Relaxed structures: Fm-3m RbCl(100) on I4/mmm Na4OI2(001)

1 cell of RbCl(100) on 1 of Na4OI2(001), with [01-1] along [010]; the film is strained by −0.7% and −0.7% in the plane and +0.4% along its normal. The learned potential PET-MAD placed the film on the substrate, for up to three pairs of terminations. DFT then relaxed up to 6 Å on each side of the interface, with the rest of the substrate held and the rest of the film rigid, and the same atoms of each slab alone.

The interface (6 Cl, 6 I, 12 Na, 3 O and 6 Rb atoms), relaxed in r2SCAN+rVV10:
33
Lattice="4.6013 0 0 0 4.6013 0 0 0 53.76" pbc="T T F"
I 2.298 2.3 6.785
Na 0.001 4.6 6.982
O 0.004 0.003 9.216
Na 2.307 0.005 9.208
Na 4.595 2.302 9.212
Na 0 0 11.462
I 2.301 2.301 11.61
I 0 0 14.679
Na 2.301 2.301 14.826
Na 2.301 0 17.082
Na 0 2.301 17.082
O 2.301 2.301 17.082
Na 2.301 2.301 19.338
I 0 0 19.486
I 2.301 2.301 22.555
Na 0 0 22.703
Na 2.303 0.003 24.931
Na 0.001 2.304 24.935
O 0.002 0.003 24.968
Na 0.004 0.004 27.249
I 2.303 2.305 27.245
Cl 0.015 0.01 30.46
Rb 2.317 2.31 30.679
Rb 0.038 4.6 33.812
Cl 2.339 2.3 33.905
Rb 2.347 2.291 37.137
Cl 0.047 4.591 37.137
Cl 2.347 2.291 40.427
Rb 0.047 4.591 40.427
Rb 2.355 2.298 43.717
Cl 0.051 4.599 43.728
Cl 2.343 2.296 46.982
Rb 0.044 4.595 46.981

The strained slab of Fm-3m RbCl(100) alone (6 Cl and 6 Rb atoms), relaxed in r2SCAN+rVV10:
12
Lattice="4.6013 0 0 0 4.6013 0 0 0 30.24" pbc="T T F"
Cl 0.051 0.004 6.924
Rb 2.35 2.306 6.923
Cl 2.348 2.29 10.174
Rb 0.049 4.586 10.182
Rb 2.352 2.283 13.473
Cl 0.051 4.584 13.473
Cl 2.352 2.283 16.763
Rb 0.051 4.584 16.763
Rb 2.359 2.291 20.053
Cl 0.056 4.592 20.063
Cl 2.347 2.288 23.317
Rb 0.048 4.588 23.317
